Relaxed structures from a DFT study of the Al-terminated θ-CuAl2(110) / 7 atomic planes of N-terminated rock-salt TiN(111) / Al-terminated θ-CuAl2(110) junction

They can include metastable forms and reference structures, such as a clean host or a free molecule. Learned potentials proposed many of the starting structures, and made any amorphous part.

The stack (Al148Cu88N76Ti57), relaxed in r2SCAN under constraints:
369
Lattice="12.8327 0 0 -6.3203 11.2337 0 0 0 45" pbc="T T F"
Al 7.814 0.327 6.5
Al 3.245 1.932 6.5
Al -1.324 3.537 6.5
Al 6.939 5.142 6.5
Al 2.37 6.746 6.5
Al -2.2 8.351 6.5
Al 6.064 9.956 6.5
Cu 1.398 0.327 7.26
Cu 11.946 1.13 7.26
Cu 9.661 1.932 7.26
Cu 7.377 2.734 7.26
Cu 5.092 3.537 7.26
Cu 2.807 4.339 7.26
Cu 0.523 5.142 7.26
Cu -1.762 5.944 7.26
Cu 8.786 6.746 7.26
Cu 6.501 7.549 7.26
Cu 4.217 8.351 7.26
Cu 1.932 9.154 7.26
Cu -0.353 9.956 7.26
Cu -2.637 10.758 7.26
Al 5.53 1.13 8.019
Al 0.96 2.734 8.019
Al 9.224 4.339 8.019
Al 4.654 5.944 8.019
Al 0.085 7.549 8.019
Al -4.484 9.154 8.019
Al 3.779 10.758 8.019
Al 0 0.001 9.372
Al 2.796 0.653 9.372
Al 8.264 1.606 9.372
Al 11.059 2.258 9.372
Al 3.694 3.21 9.372
Al 6.49 3.863 9.372
Al -0.875 4.815 9.372
Al 1.921 5.468 9.372
Al 7.388 6.42 9.372
Al -2.649 7.073 9.372
Al 2.819 8.025 9.372
Al 5.614 8.678 9.372
Al -1.751 9.63 9.372
Al 1.045 10.282 9.372
Al 5.53 1.13 10.725
Al 0.96 2.734 10.725
Al 9.224 4.339 10.725
Al 4.654 5.944 10.725
Al 0.085 7.549 10.725
Al -4.484 9.154 10.725
Al 3.779 10.758 10.725
Cu 5.119 3.527 11.427
Cu 0.509 5.142 11.434
Cu 1.937 9.196 11.448
Cu -0.34 9.961 11.438
Cu -2.647 10.758 11.447
Cu 1.397 0.33 11.469
Cu 11.929 1.089 11.519
Cu 9.641 1.931 11.49
Cu 7.398 2.756 11.534
Cu 2.814 4.355 11.458
Cu -1.778 5.943 11.466
Cu 8.769 6.707 11.512
Cu 6.515 7.516 11.491
Cu 4.229 8.358 11.477
Al -1.351 3.527 12.127
Al 3.272 1.927 12.246
Al 2.345 6.774 12.203
Al -2.211 8.353 12.156
Al 6.09 9.93 12.327
Al 7.792 0.358 12.373
Al 6.918 5.118 12.42
Al 1.445 4.069 13.494
Al 4.198 4.417 13.498
Al -0.296 6.31 13.514
Al 3.324 9.504 13.511
Al -1.278 11.046 13.488
Al 0.522 1.389 13.563
Al 6.01 2.325 13.582
Al -3.094 5.555 13.623
Al 5.165 7.42 13.589
Al 7.999 7.849 13.619
Al 0.621 8.851 13.557
Al -3.984 10.426 13.585
Al 10.603 1.032 13.673
Al 8.719 2.953 13.844
Al -1.223 3.552 14.823
Al 2.621 6.792 14.946
Al -1.889 8.394 14.857
Al 3.465 1.888 15.035
Al 8.198 0.493 15.183
Al 6.507 9.739 15.164
Cu 4.984 5.747 15.256
Al 7.431 4.926 15.371
Cu -0.141 10.231 15.442
Cu 1.045 2.744 15.519
Cu 4.262 10.621 15.488
Cu 1.512 0.337 15.606
Cu 0.687 5.192 15.566
Cu -1.566 5.966 15.584
Cu 2.091 9.172 15.621
Cu 5.37 3.404 15.716
Cu 2.973 4.335 15.656
Cu -3.775 6.847 15.679
Cu 6.671 7.36 15.685
Cu -2.506 10.684 15.7
Cu 7.686 2.612 16.585
Al 5.576 1.116 16.753
Cu -2.455 8.456 17.246
Cu 5.498 8.79 17.31
Al 12.109 0.416 17.406
Al -0.332 3.57 17.519
Al 2.74 7.638 17.535
Al -4.62 10.029 17.523
Al 2.056 1.741 17.566
Al -2.8 5.314 17.563
Al 5.136 5.851 17.587
Al -0.046 6.391 17.58
Al 0.369 9.455 17.589
Al 3.082 10.55 17.577
N 0.252 1.917 18.431
N 1.006 7.773 18.446
N 10.482 0.607 18.544
N -1.985 3.786 18.515
N 3.44 6.147 18.543
N 2.585 0.178 18.615
N 5.386 1.283 18.622
N 8.088 2.502 18.594
N 5.7 4.391 18.647
N 0.584 4.878 18.631
N -1.652 6.602 18.623
N 6.059 7.205 18.64
N -4.01 8.55 18.603
N 3.69 8.986 18.573
N 6.523 10.253 18.558
N 1.457 10.673 18.613
N 2.938 3.011 18.667
N 8.549 5.488 18.697
N -1.203 9.555 18.675
Ti 6.376 2.778 19.545
Ti 8.705 0.984 19.67
Ti 3.74 1.496 19.74
Ti 11.37 2.082 19.732
Ti 9.079 3.833 19.685
Ti 3.979 4.39 19.662
Ti 6.876 5.661 19.72
Ti 7.122 8.557 19.709
Ti 1.321 3.336 19.814
Ti 1.724 6.168 19.792
Ti -3.364 6.941 19.762
Ti -2.905 9.846 19.751
Ti 4.807 10.335 19.835
Ti -0.241 11.023 19.777
Ti 0.973 0.332 19.898
Ti -1.054 5.068 19.927
Ti 4.441 7.431 19.879
Ti -0.69 8.011 19.853
Ti 2.077 9.183 19.934
N 12.097 0.543 20.995
N 7.061 1.133 20.972
N 1.989 1.708 21.015
N 9.75 2.313 20.964
N 4.727 2.893 20.953
N -0.378 3.469 21.008
N 7.418 4.08 20.969
N 2.377 4.66 20.995
N 5.085 5.851 21.028
N 0.033 6.449 21.036
N 7.786 7.047 21.011
N 2.74 7.602 21.039
N -2.341 8.225 21.028
N 5.466 8.797 21.03
N 0.385 9.394 21.049
N -4.682 9.993 21.014
N 3.089 10.578 21.008
N -1.96 11.178 21.006
N -2.722 5.277 21.05
Ti 10.414 0.73 22.18
Ti 5.373 1.294 22.239
Ti 0.279 1.929 22.226
Ti 8.063 2.479 22.184
Ti 3.004 3.086 22.185
Ti 5.697 4.286 22.206
Ti 0.673 4.865 22.244
Ti 3.375 6.049 22.229
Ti -1.304 9.586 22.211
Ti 6.439 10.189 22.22
Ti 2.655 0.141 22.278
Ti -2.032 3.684 22.252
Ti 8.474 5.455 22.26
Ti -1.657 6.644 22.303
Ti 6.112 7.258 22.297
Ti 1.071 7.798 22.253
Ti -4.021 8.434 22.253
Ti 3.768 9.002 22.3
Ti 1.421 10.775 22.266
N 0.972 0.335 23.436
N 11.438 2.131 23.441
N 9.094 3.888 23.442
N 4.067 4.453 23.432
N 8.707 0.938 23.454
N 3.689 1.503 23.462
N 6.391 2.684 23.471
N 1.315 3.279 23.451
N -1.03 5.069 23.489
N 6.756 5.658 23.501
N 1.724 6.262 23.479
N -3.378 6.838 23.532
N 4.427 7.421 23.519
N -0.64 8.021 23.47
N 7.119 8.6 23.514
N 2.084 9.191 23.491
N -3.007 9.786 23.486
N 4.769 10.388 23.472
N -0.287 10.972 23.476
Ti 12.106 0.545 24.543
Ti 2.041 1.718 24.638
Ti 9.73 2.286 24.612
Ti 2.402 4.663 24.56
Ti 0.376 9.405 24.595
Ti 4.715 2.79 24.722
Ti -0.377 3.564 24.69
Ti 7.3 4.077 24.737
Ti 0.024 6.395 24.671
Ti -4.729 9.941 24.713
Ti 3.048 10.657 24.671
Ti -2.06 11.119 24.745
Ti 7.085 1.184 24.835
Ti -2.635 5.34 24.819
Ti 5.094 5.899 24.798
Ti 2.808 7.655 24.752
Ti -2.389 8.236 24.753
Ti 5.474 8.75 24.817
Ti 7.805 6.955 24.931
N 2.551 0.175 25.82
N 10.51 0.741 25.838
N 8.104 2.557 25.788
N 5.628 4.246 25.78
N 8.475 5.341 25.83
N -1.589 6.72 25.819
N 5.362 1.183 25.897
N 2.995 3.128 25.865
N 10.735 3.587 25.929
N 0.761 4.852 25.854
N 6.091 7.225 25.884
N -4.038 8.441 25.866
N 3.705 9.13 25.927
N -1.234 9.553 25.881
N 6.4 10.288 25.873
N 1.335 10.709 25.909
N 3.332 5.944 25.976
N 0.327 1.952 26.058
N 1.1 7.818 26.066
Al 0.976 0.265 26.903
Al 11.394 2.082 26.924
Al 1.38 3.336 26.908
Al 9.023 3.849 26.864
Al 4.148 4.406 26.922
Al -0.706 7.985 26.926
Al 4.758 10.439 26.896
Al 1.678 6.162 26.966
Al -0.322 10.939 26.97
Al 2.089 9.339 27.062
Cu 3.803 1.259 27.254
Al -4.226 8.553 27.741
Cu 6.545 7.025 27.859
Cu 7.516 2.283 28.814
Cu 5.154 2.841 28.811
Cu -1.59 5.364 28.846
Cu 8.845 6.222 28.767
Cu -2.488 10.226 28.8
Cu 12.092 0.465 28.87
Cu 9.82 1.393 28.885
Cu 2.946 3.711 28.908
Cu 0.705 4.53 28.92
Cu -0.168 9.382 28.888
Cu 0.31 6.969 28.979
Cu 3.668 10.127 29.015
Cu -4.857 10.674 29.048
Cu 9.299 3.85 29.168
Al 6.804 4.733 29.17
Al 6.007 9.089 29.294
Al 1.448 11.116 29.369
Al -2.118 7.794 29.456
Al 3.25 1.282 29.645
Al -1.105 2.936 29.586
Al 2.573 6.128 29.684
Al 5.454 6.667 30.705
Al 0.701 0.814 30.941
Al 6.174 1.817 30.88
Al 4.43 4.085 30.895
Al 8.153 7.294 30.909
Al 0.821 8.323 30.931
Al 3.586 8.6 30.866
Al -1.015 10.488 30.918
Al 10.778 0.145 30.983
Al 9.017 2.393 31.034
Al 1.638 3.366 30.97
Al -2.876 5.204 30.984
Al -0.097 5.633 31.008
Al -3.729 9.823 31.002
Al 7.204 4.54 32.138
Al 6.369 9.283 32.126
Al -1.95 7.733 32.243
Al 1.725 10.951 32.234
Al 3.528 1.299 32.346
Al -1.026 2.881 32.319
Al 2.668 6.12 32.381
Cu 12.209 0.451 33.038
Cu 9.923 1.286 33.043
Cu 7.622 2.128 33.026
Cu 5.37 2.939 33.007
Cu 3.089 3.706 33.041
Cu -1.488 5.309 33.037
Cu 6.767 6.9 33
Cu 4.517 7.719 33.023
Cu 2.22 8.549 33.003
Cu -0.088 9.318 33.042
Cu 0.808 4.511 33.067
Cu 9.045 6.12 33.068
Cu -2.361 10.133 33.053
Cu -4.666 10.921 33.06
Al 5.801 0.497 33.782
Al 1.232 2.102 33.782
Al 9.495 3.707 33.782
Al 4.926 5.312 33.782
Al 0.356 6.916 33.782
Al -4.213 8.521 33.782
Al 4.05 10.126 33.782
Al 3.067 0.021 35.135
Al 8.535 0.973 35.135
Al 11.331 1.626 35.135
Al 3.965 2.578 35.135
Al 6.761 3.231 35.135
Al -0.604 4.183 35.135
Al 2.192 4.836 35.135
Al 7.659 5.788 35.135
Al -2.378 6.44 35.135
Al 3.09 7.392 35.135
Al 5.886 8.045 35.135
Al -1.479 8.997 35.135
Al 1.316 9.65 35.135
Al 6.784 10.602 35.135
Al 5.801 0.497 36.488
Al 1.232 2.102 36.488
Al 9.495 3.707 36.488
Al 4.926 5.312 36.488
Al 0.356 6.916 36.488
Al -4.213 8.521 36.488
Al 4.05 10.126 36.488
Cu 12.217 0.497 37.248
Cu 9.933 1.3 37.248
Cu 7.648 2.102 37.248
Cu 5.363 2.904 37.248
Cu 3.079 3.707 37.248
Cu 0.794 4.509 37.248
Cu -1.491 5.312 37.248
Cu 9.057 6.114 37.248
Cu 6.773 6.916 37.248
Cu 4.488 7.719 37.248
Cu 2.203 8.521 37.248
Cu -0.082 9.324 37.248
Cu -2.366 10.126 37.248
Cu -4.651 10.928 37.248
Al 3.516 1.3 38.007
Al -1.053 2.904 38.007
Al 7.21 4.509 38.007
Al 2.641 6.114 38.007
Al -1.928 7.719 38.007
Al 6.335 9.324 38.007
Al 1.765 10.928 38.007

The stack (Al148Cu88N76Ti57), relaxed in r2SCAN under constraints:
369
Lattice="12.8327 0 0 -6.3203 11.2337 0 0 0 45" pbc="T T F"
Al 3.202 1.577 6.5
Al -1.367 3.182 6.5
Al 6.896 4.786 6.5
Al 2.327 6.391 6.5
Al -2.243 7.996 6.5
Al 6.021 9.601 6.5
Al 1.451 11.206 6.5
Cu 11.903 0.774 7.26
Cu 9.618 1.577 7.26
Cu 7.334 2.379 7.26
Cu 5.049 3.182 7.26
Cu 2.764 3.984 7.26
Cu 0.48 4.786 7.26
Cu -1.805 5.589 7.26
Cu 8.743 6.391 7.26
Cu 6.458 7.194 7.26
Cu 4.174 7.996 7.26
Cu 1.889 8.798 7.26
Cu -0.396 9.601 7.26
Cu -2.68 10.403 7.26
Cu -4.965 11.206 7.26
Al 5.487 0.774 8.019
Al 0.917 2.379 8.019
Al 9.181 3.984 8.019
Al 4.611 5.589 8.019
Al 0.042 7.194 8.019
Al -4.527 8.798 8.019
Al 3.736 10.403 8.019
Al 2.753 0.298 9.372
Al 8.221 1.25 9.372
Al 11.016 1.903 9.372
Al 3.651 2.855 9.372
Al 6.447 3.508 9.372
Al -0.918 4.46 9.372
Al 1.878 5.113 9.372
Al 7.345 6.065 9.372
Al -2.692 6.718 9.372
Al 2.776 7.67 9.372
Al 5.572 8.322 9.372
Al -1.794 9.274 9.372
Al 1.002 9.927 9.372
Al 6.47 10.879 9.372
Al 5.487 0.774 10.725
Al 0.917 2.379 10.725
Al 9.181 3.984 10.725
Al 4.611 5.589 10.725
Al 0.042 7.194 10.725
Al -4.527 8.798 10.725
Al 3.736 10.403 10.725
Cu 11.873 0.728 11.448
Cu 9.598 1.57 11.447
Cu 0.511 4.784 11.41
Cu -0.402 9.603 11.446
Cu -2.692 10.405 11.444
Cu 7.31 2.402 11.479
Cu 5.079 3.231 11.519
Cu 2.796 3.997 11.462
Cu -1.814 5.589 11.479
Cu 8.73 6.384 11.5
Cu 6.449 7.171 11.501
Cu 4.177 7.993 11.505
Cu 1.902 8.809 11.506
Cu -4.989 11.197 11.452
Al -1.354 3.163 12.109
Al 3.225 1.582 12.155
Al -2.25 8.018 12.224
Al 2.363 6.399 12.305
Al 1.435 11.212 12.27
Al 5.994 9.575 12.355
Al 6.945 4.811 12.457
Al -0.297 5.885 13.434
Al 0.358 1.063 13.488
Al 8.658 2.579 13.495
Al 1.373 3.679 13.504
Al 0.44 8.541 13.527
Al -4.093 10.12 13.52
Al -1.348 10.758 13.533
Al 10.42 0.423 13.579
Al 5.834 2.069 13.637
Al 4.12 4.381 13.62
Al 7.783 7.601 13.607
Al -3.008 5.706 13.709
Al 5.074 7.003 13.715
Al 3.222 9.129 13.671
Al -1.597 3.3 14.803
Al 3.138 1.609 14.858
Al -2.539 8.166 15.041
Al 7.62 0.087 15.081
Al 2.163 6.362 15.119
Cu 8.818 4.214 15.219
Al 5.818 9.524 15.194
Al 6.451 5.116 15.382
Cu 0.777 2.379 15.547
Cu -0.287 7.157 15.517
Cu -5.087 11.132 15.479
Cu 11.745 0.773 15.627
Cu 9.505 1.718 15.642
Cu 0.236 4.769 15.563
Cu -0.512 9.698 15.558
Cu 7.188 2.494 15.693
Cu 4.897 3.213 15.696
Cu 2.665 4.007 15.686
Cu 1.706 8.795 15.66
Cu -2.762 10.555 15.68
Cu 8.466 6.585 15.765
Cu 3.971 7.926 15.757
Cu 6.158 7.378 16.636
Al -4.554 8.945 16.75
Al 4.233 5.479 17.246
Al 5.822 0.097 17.515
Al 3.415 1.94 17.545
Al 11.148 2.452 17.526
Al -1.146 5.55 17.49
Al 4.492 10.803 17.544
Al 0.692 0.718 17.622
Al 1.102 3.762 17.637
Al 8.706 4.275 17.559
Al -0.798 8.427 17.593
N -2.293 4.115 18.359
N 5.026 1.615 18.517
N 0.013 2.346 18.542
N -1.799 7.036 18.541
N 2.337 0.662 18.609
N 10.232 1.154 18.627
N 2.696 3.425 18.635
N 8.222 5.771 18.636
N 3.173 6.399 18.624
N 5.835 7.649 18.643
N -4.28 8.865 18.618
N 3.542 9.544 18.588
N -1.48 9.971 18.599
N 6.156 10.708 18.631
N 7.349 0.003 18.691
N 7.842 2.999 18.678
N 5.363 4.719 18.67
N 0.371 5.181 18.673
N 0.74 8.238 18.691
Ti 2.516 8.094 19.418
Ti 7.524 7.396 19.503
Ti 6.781 1.633 19.673
Ti 7.042 4.514 19.719
Ti -2.606 8.624 19.685
Ti 5.23 9.193 19.715
Ti 2.721 11.06 19.693
Ti 4.041 0.283 19.812
Ti 9.446 2.69 19.835
Ti 4.435 3.356 19.763
Ti 2.148 5.134 19.786
Ti -2.963 5.72 19.768
Ti 4.827 6.319 19.807
Ti -0.153 6.843 19.831
Ti -4.941 10.372 19.781
Ti -0.625 3.88 19.914
Ti 0.156 9.831 19.863
Ti 11.827 0.934 19.952
Ti 1.727 2.114 19.965
N -3.629 7.258 20.94
N 5.741 0.163 21.036
N 8.434 1.346 21.004
N 6.1 3.106 21
N 8.839 4.302 21.015
N 3.783 4.869 21.034
N -1.276 5.478 21.001
N 6.517 6.097 20.987
N 1.497 6.671 20.993
N 4.141 7.874 20.968
N -0.908 8.429 21.003
N 6.863 9.033 20.984
N 1.839 9.617 20.974
N -3.274 10.203 20.999
N 4.495 10.811 21.046
N 0.706 0.742 21.076
N 3.409 1.917 21.055
N 11.153 2.53 21.059
N 1.068 3.71 21.072
Ti 7.803 2.925 22.243
Ti 5.476 4.688 22.244
Ti 0.397 5.257 22.248
Ti 8.19 5.877 22.179
Ti 3.134 6.467 22.234
Ti -1.905 7.053 22.209
Ti 5.878 7.678 22.239
Ti 0.806 8.218 22.218
Ti -4.266 8.815 22.172
Ti 3.495 9.421 22.213
Ti -1.605 9.975 22.224
Ti 2.361 0.564 22.342
Ti 10.131 1.181 22.274
Ti 5.063 1.712 22.269
Ti 0.008 2.327 22.307
Ti 2.751 3.509 22.301
Ti -2.287 4.119 22.256
Ti 6.21 10.65 22.284
Ti 1.107 11.212 22.27
N 7.161 4.515 23.448
N -2.962 5.68 23.426
N -0.21 6.857 23.431
N 7.532 7.471 23.444
N -2.612 8.636 23.436
N 0.116 9.813 23.444
N 4.067 0.354 23.516
N 11.841 0.959 23.513
N 6.781 1.532 23.519
N 9.449 2.713 23.489
N 4.435 3.289 23.516
N -0.612 3.909 23.499
N 2.104 5.082 23.472
N 4.832 6.289 23.468
N 2.5 8.045 23.477
N 5.185 9.232 23.462
N -4.949 10.421 23.513
N 2.777 11.004 23.503
N 1.738 2.126 23.569
Ti -0.89 8.448 24.546
Ti 8.831 4.266 24.64
Ti -1.262 5.511 24.583
Ti 1.492 6.699 24.645
Ti -3.633 7.263 24.553
Ti 11.114 2.547 24.681
Ti 1.083 3.677 24.714
Ti 3.906 4.881 24.746
Ti 6.487 6.08 24.665
Ti 6.887 9.112 24.688
Ti -3.27 10.245 24.723
Ti 4.45 10.802 24.65
Ti 5.714 0.174 24.769
Ti 6.112 3.042 24.768
Ti 4.147 7.768 24.801
Ti 1.884 9.567 24.798
Ti 0.708 0.761 24.853
Ti 8.413 1.258 24.879
Ti 3.416 1.991 25.008
N -2.251 4.211 25.823
N 5.574 4.706 25.778
N 3.104 6.397 25.792
N 3.572 9.388 25.803
N 2.393 0.512 25.901
N 10.165 1.186 25.868
N 5.111 1.727 25.874
N 7.801 3.026 25.896
N 2.73 3.617 25.853
N 0.708 8.24 25.86
N -4.238 8.708 25.903
N -1.54 9.905 25.883
N 6.084 10.644 25.903
N 1.075 11.076 25.857
N -0.11 2.335 26.036
N 8.186 5.896 25.972
N -1.912 7.031 25.963
N 5.896 7.777 25.961
N 0.428 5.297 26.106
Al 2.269 5.125 26.921
Al -2.963 5.611 26.89
Al -2.583 8.647 26.881
Al 0.135 9.84 26.946
Al 11.717 0.921 26.969
Al -0.676 3.897 26.974
Al 7.021 4.447 26.983
Al -0.18 6.949 26.967
Al 7.478 7.487 26.98
Al 5.087 9.271 26.965
Cu 8.98 2.202 27.295
Al 2.758 0.346 27.755
Cu 4.902 1.817 27.906
Cu 7.195 1.188 28.75
Cu 2.624 2.659 28.767
Cu 9.501 0.438 28.879
Cu -1.994 4.441 28.921
Cu 6.277 5.985 28.879
Cu 3.984 6.734 28.863
Cu 1.639 7.465 28.895
Cu -0.596 8.493 28.895
Cu -5.238 9.946 28.857
Cu 5.356 10.767 28.947
Cu 8.52 5.212 28.957
Cu -2.477 6.906 28.97
Al 4.687 4.116 29.123
Cu -2.929 9.38 29.062
Cu 2.309 5.028 29.244
Al -1.01 10.956 29.361
Al 0.705 1.14 29.477
Al 3.543 9.137 29.48
Al 8.994 2.823 29.632
Al -0.123 5.858 29.639
Al 8 7.642 29.653
Al 6.13 2.193 30.772
Al 8.007 0.084 30.893
Al 3.423 1.633 30.887
Al 1.439 3.565 30.862
Al 7.08 4.801 30.946
Al 5.353 7.116 30.912
Al 0.788 8.78 30.93
Al 10.774 0.698 30.98
Al -1.261 3.273 30.953
Al -2.935 5.544 31.032
Al 2.514 6.564 31.043
Al -2.006 8.191 31.025
Al 6.214 9.69 30.976
Al -3.886 10.379 31.024
Al 4.311 4.379 32.121
Al -1.097 10.86 32.19
Al 0.617 1.194 32.253
Al 8.893 2.777 32.33
Al 3.463 9.213 32.263
Al -0.258 6.027 32.37
Al 7.999 7.624 32.375
Cu 9.322 0.372 33.05
Cu 7.043 1.201 33.028
Cu 4.778 2.02 33.018
Cu 2.49 2.8 33.028
Cu 0.2 3.603 33.043
Cu 6.159 5.972 33.032
Cu 3.911 6.792 33.038
Cu -2.099 4.398 33.089
Cu 8.448 5.201 33.056
Cu 1.611 7.624 33.069
Cu -0.663 8.462 33.07
Cu -2.953 9.245 33.071
Cu -5.257 10.036 33.077
Cu 5.293 10.829 33.073
Al 2.917 0.397 33.801
Al 11.18 2.002 33.801
Al 6.611 3.607 33.801
Al 2.042 5.211 33.801
Al -2.528 6.816 33.801
Al 5.736 8.421 33.801
Al 1.166 10.026 33.801
Al 5.651 0.873 35.154
Al 8.447 1.526 35.154
Al 1.081 2.478 35.154
Al 3.877 3.13 35.154
Al 9.345 4.083 35.154
Al -0.692 4.735 35.154
Al 4.775 5.687 35.154
Al 7.571 6.34 35.154
Al 0.206 7.292 35.154
Al 3.002 7.945 35.154
Al -4.363 8.897 35.154
Al -1.568 9.55 35.154
Al 3.9 10.502 35.154
Al -6.137 11.155 35.154
Al 2.917 0.397 36.507
Al 11.18 2.002 36.507
Al 6.611 3.607 36.507
Al 2.042 5.211 36.507
Al -2.528 6.816 36.507
Al 5.736 8.421 36.507
Al 1.166 10.026 36.507
Cu 9.333 0.397 37.266
Cu 7.049 1.199 37.266
Cu 4.764 2.002 37.266
Cu 2.479 2.804 37.266
Cu 0.195 3.607 37.266
Cu -2.09 4.409 37.266
Cu 8.458 5.211 37.266
Cu 6.173 6.014 37.266
Cu 3.889 6.816 37.266
Cu 1.604 7.619 37.266
Cu -0.681 8.421 37.266
Cu -2.965 9.223 37.266
Cu -5.25 10.026 37.266
Cu 5.298 10.828 37.266
Al 0.632 1.199 38.026
Al 8.896 2.804 38.026
Al 4.326 4.409 38.026
Al -0.243 6.014 38.026
Al 8.02 7.619 38.026
Al 3.451 9.223 38.026
Al -1.119 10.828 38.026
